Relaxed crystal structures

MgSb2Te4 (R-3m), relaxed in r2SCAN+rVV10:
{"group": "R-3m", "cell": {"a": 4.271, "c": 41.952}, "sites": [["Mg", "3a", 0, 0, 0], ["Sb", "6c", 0, 0, 0.2455], ["Te", "6c", 0, 0, 0.1276], ["Te", "6c", 0, 0, 0.3725]]}
